Relaxed structures from a DFT study of O2 adsorbed on Rh(211)

They can include metastable forms and reference structures, such as a clean host or a free molecule. Learned potentials proposed many of the starting structures, and made any amorphous part.

A slab (O2Rh72), relaxed in rev-vdW-DF2 with the first 36 atoms held:
74
Lattice="10.4379 0 0 -2.0876 10.227 0 0 0 22.5" pbc="T T F"
Rh 9.394 0.852 6
Rh 7.307 2.557 6
Rh 5.219 4.261 6
Rh 3.131 5.966 6
Rh 1.044 7.67 6
Rh -1.044 9.375 6
Rh 3.479 0 6.778
Rh 1.392 1.704 6.778
Rh -0.696 3.409 6.778
Rh 7.654 5.114 6.778
Rh 5.567 6.818 6.778
Rh 3.479 8.523 6.778
Rh 5.915 0.852 7.556
Rh 3.827 2.557 7.556
Rh 1.74 4.261 7.556
Rh -0.348 5.966 7.556
Rh 8.002 7.67 7.556
Rh 5.915 9.375 7.556
Rh 0 0 8.334
Rh 8.35 1.704 8.334
Rh 6.263 3.409 8.334
Rh 4.175 5.114 8.334
Rh 2.088 6.818 8.334
Rh 0 8.523 8.334
Rh 2.436 0.852 9.112
Rh 0.348 2.557 9.112
Rh 8.698 4.261 9.112
Rh 6.611 5.966 9.112
Rh 4.523 7.67 9.112
Rh 2.436 9.375 9.112
Rh 6.959 0 9.89
Rh 4.871 1.704 9.89
Rh 2.783 3.409 9.89
Rh 0.696 5.114 9.89
Rh -1.392 6.818 9.89
Rh 6.959 8.523 9.89
Rh 9.382 0.831 10.66
Rh 7.298 2.546 10.651
Rh 5.201 4.246 10.66
Rh 3.119 5.951 10.657
Rh 1.032 7.656 10.658
Rh -1.056 9.36 10.656
Rh 1.378 1.679 11.398
Rh 9.723 3.382 11.399
Rh 7.632 5.09 11.399
Rh 5.544 6.801 11.399
Rh 3.461 8.504 11.4
Rh 1.376 10.205 11.399
Rh 5.918 0.858 12.157
Rh 3.841 2.54 12.208
Rh 1.744 4.252 12.18
Rh -0.349 5.965 12.178
Rh 7.993 7.673 12.18
Rh 5.895 9.387 12.21
Rh 8.34 1.696 13.029
Rh 6.256 3.398 13.029
Rh 4.174 5.108 13.036
Rh 2.091 6.821 13.042
Rh 0.002 8.527 13.042
Rh 8.345 10.225 13.037
Rh 2.427 0.851 13.699
Rh 0.337 2.546 13.693
Rh 8.693 4.256 13.691
Rh 6.601 5.953 13.693
Rh 4.524 7.664 13.699
Rh 2.424 9.361 13.69
Rh 2.734 3.38 14.419
Rh 0.659 5.071 14.412
Rh 9.011 6.774 14.412
Rh 6.941 8.468 14.419
Rh 4.843 1.675 14.498
Rh 4.846 10.196 14.501
O 6.68 0.71 16.261
O 5.612 1.577 16.262

A slab (O2Rh72), relaxed in rev-vdW-DF2 with the first 36 atoms held:
74
Lattice="10.4379 0 0 -2.0876 10.227 0 0 0 22.5" pbc="T T F"
Rh 9.394 0.852 6
Rh 7.307 2.557 6
Rh 5.219 4.261 6
Rh 3.131 5.966 6
Rh 1.044 7.67 6
Rh -1.044 9.375 6
Rh 3.479 0 6.778
Rh 1.392 1.704 6.778
Rh -0.696 3.409 6.778
Rh 7.654 5.114 6.778
Rh 5.567 6.818 6.778
Rh 3.479 8.523 6.778
Rh 5.915 0.852 7.556
Rh 3.827 2.557 7.556
Rh 1.74 4.261 7.556
Rh -0.348 5.966 7.556
Rh 8.002 7.67 7.556
Rh 5.915 9.375 7.556
Rh 0 0 8.334
Rh 8.35 1.704 8.334
Rh 6.263 3.409 8.334
Rh 4.175 5.114 8.334
Rh 2.088 6.818 8.334
Rh 0 8.523 8.334
Rh 2.436 0.852 9.112
Rh 0.348 2.557 9.112
Rh 8.698 4.261 9.112
Rh 6.611 5.966 9.112
Rh 4.523 7.67 9.112
Rh 2.436 9.375 9.112
Rh 6.959 0 9.89
Rh 4.871 1.704 9.89
Rh 2.783 3.409 9.89
Rh 0.696 5.114 9.89
Rh -1.392 6.818 9.89
Rh 6.959 8.523 9.89
Rh 9.39 0.839 10.657
Rh 7.299 2.542 10.658
Rh 5.213 4.249 10.658
Rh 3.119 5.951 10.658
Rh 1.033 7.655 10.655
Rh -1.052 9.363 10.656
Rh 1.385 1.668 11.432
Rh 9.734 3.386 11.393
Rh 7.641 5.093 11.39
Rh 5.551 6.793 11.395
Rh 3.46 8.504 11.391
Rh 1.367 10.205 11.411
Rh 5.908 0.855 12.182
Rh 3.837 2.559 12.159
Rh 1.755 4.245 12.192
Rh -0.344 5.96 12.176
Rh 8.005 7.667 12.178
Rh 5.92 9.37 12.175
Rh 8.355 1.702 13.037
Rh 6.26 3.392 13.049
Rh 4.168 5.101 13.034
Rh 2.091 6.809 13.034
Rh 0.001 8.515 13.036
Rh -2.077 10.223 13.043
Rh 0.32 2.561 13.692
Rh 8.681 4.251 13.691
Rh 6.604 5.948 13.695
Rh 4.525 7.653 13.691
Rh 2.452 9.328 13.68
Rh 2.427 0.855 13.776
Rh 4.871 1.64 14.443
Rh 0.642 5.096 14.415
Rh 9.01 6.77 14.414
Rh 6.927 8.474 14.413
Rh 4.861 10.171 14.407
Rh 2.732 3.437 14.478
O 3.295 1.095 15.699
O 2.934 2.426 16.119

A slab (O2Rh72), relaxed in rev-vdW-DF2 with the first 36 atoms held:
74
Lattice="10.4379 0 0 -2.0876 10.227 0 0 0 22.5" pbc="T T F"
Rh 9.394 0.852 6
Rh 7.307 2.557 6
Rh 5.219 4.261 6
Rh 3.131 5.966 6
Rh 1.044 7.67 6
Rh -1.044 9.375 6
Rh 3.479 0 6.778
Rh 1.392 1.704 6.778
Rh -0.696 3.409 6.778
Rh 7.654 5.114 6.778
Rh 5.567 6.818 6.778
Rh 3.479 8.523 6.778
Rh 5.915 0.852 7.556
Rh 3.827 2.557 7.556
Rh 1.74 4.261 7.556
Rh -0.348 5.966 7.556
Rh 8.002 7.67 7.556
Rh 5.915 9.375 7.556
Rh 0 0 8.334
Rh 8.35 1.704 8.334
Rh 6.263 3.409 8.334
Rh 4.175 5.114 8.334
Rh 2.088 6.818 8.334
Rh 0 8.523 8.334
Rh 2.436 0.852 9.112
Rh 0.348 2.557 9.112
Rh 8.698 4.261 9.112
Rh 6.611 5.966 9.112
Rh 4.523 7.67 9.112
Rh 2.436 9.375 9.112
Rh 6.959 0 9.89
Rh 4.871 1.704 9.89
Rh 2.783 3.409 9.89
Rh 0.696 5.114 9.89
Rh -1.392 6.818 9.89
Rh 6.959 8.523 9.89
Rh 9.391 0.841 10.657
Rh 7.29 2.545 10.65
Rh 5.207 4.247 10.652
Rh 3.12 5.954 10.656
Rh 1.037 7.658 10.656
Rh -1.052 9.36 10.659
Rh 1.387 1.692 11.384
Rh 9.719 3.391 11.398
Rh 7.625 5.101 11.417
Rh 5.552 6.799 11.402
Rh 3.477 8.493 11.418
Rh 1.383 10.197 11.401
Rh 5.932 0.845 12.2
Rh 3.829 2.549 12.178
Rh 1.733 4.256 12.177
Rh -0.346 5.973 12.179
Rh 7.993 7.682 12.199
Rh 5.919 9.38 12.171
Rh 8.355 1.718 13.005
Rh 6.259 3.41 13.026
Rh 4.149 5.075 13.006
Rh 2.09 6.828 13.043
Rh -0.005 8.527 13.037
Rh 8.35 10.22 13.03
Rh 2.426 0.84 13.692
Rh 0.341 2.545 13.691
Rh 8.687 4.27 13.69
Rh 2.462 9.37 13.696
Rh 6.601 5.928 13.765
Rh 4.467 7.614 13.775
Rh 4.83 1.67 14.417
Rh 2.738 3.354 14.418
Rh 0.666 5.07 14.414
Rh -1.367 6.786 14.426
Rh 6.901 0.079 14.52
Rh 6.996 8.485 14.539
O 5.711 6.987 15.178
O 6.199 9.844 15.647

A slab (O2Rh72), relaxed in rev-vdW-DF2 with the first 36 atoms held:
74
Lattice="10.4379 0 0 -2.0876 10.227 0 0 0 22.5" pbc="T T F"
Rh 9.394 0.852 6
Rh 7.307 2.557 6
Rh 5.219 4.261 6
Rh 3.131 5.966 6
Rh 1.044 7.67 6
Rh -1.044 9.375 6
Rh 3.479 0 6.778
Rh 1.392 1.704 6.778
Rh -0.696 3.409 6.778
Rh 7.654 5.114 6.778
Rh 5.567 6.818 6.778
Rh 3.479 8.523 6.778
Rh 5.915 0.852 7.556
Rh 3.827 2.557 7.556
Rh 1.74 4.261 7.556
Rh -0.348 5.966 7.556
Rh 8.002 7.67 7.556
Rh 5.915 9.375 7.556
Rh 0 0 8.334
Rh 8.35 1.704 8.334
Rh 6.263 3.409 8.334
Rh 4.175 5.114 8.334
Rh 2.088 6.818 8.334
Rh 0 8.523 8.334
Rh 2.436 0.852 9.112
Rh 0.348 2.557 9.112
Rh 8.698 4.261 9.112
Rh 6.611 5.966 9.112
Rh 4.523 7.67 9.112
Rh 2.436 9.375 9.112
Rh 6.959 0 9.89
Rh 4.871 1.704 9.89
Rh 2.783 3.409 9.89
Rh 0.696 5.114 9.89
Rh -1.392 6.818 9.89
Rh 6.959 8.523 9.89
Rh 3.128 5.962 10.647
Rh 9.383 0.839 10.658
Rh 7.298 2.542 10.656
Rh 5.212 4.247 10.655
Rh 1.031 7.66 10.655
Rh -1.056 9.364 10.656
Rh 1.358 1.694 11.43
Rh 9.739 3.374 11.43
Rh 7.648 5.086 11.393
Rh 5.55 6.795 11.398
Rh 3.46 8.502 11.397
Rh 1.366 10.215 11.393
Rh 5.905 0.857 12.18
Rh 3.81 2.571 12.197
Rh 1.753 4.277 12.152
Rh -0.331 5.952 12.197
Rh 8.009 7.662 12.18
Rh 5.912 9.371 12.178
Rh 8.335 1.698 13.035
Rh 6.253 3.413 13.033
Rh 4.176 5.117 13.031
Rh 2.091 6.82 13.031
Rh 0.005 8.513 13.033
Rh 8.347 10.211 13.035
Rh 2.444 0.819 13.689
Rh 8.664 4.263 13.69
Rh 6.605 5.962 13.694
Rh 4.518 7.664 13.698
Rh 2.433 9.369 13.694
Rh 0.309 2.51 13.773
Rh 4.841 1.668 14.414
Rh 9.016 6.782 14.414
Rh 6.925 8.481 14.417
Rh 4.837 10.186 14.417
Rh 2.759 3.385 14.451
Rh 0.677 5.085 14.451
O 0.427 2.656 15.742
O 1.341 3.775 15.906
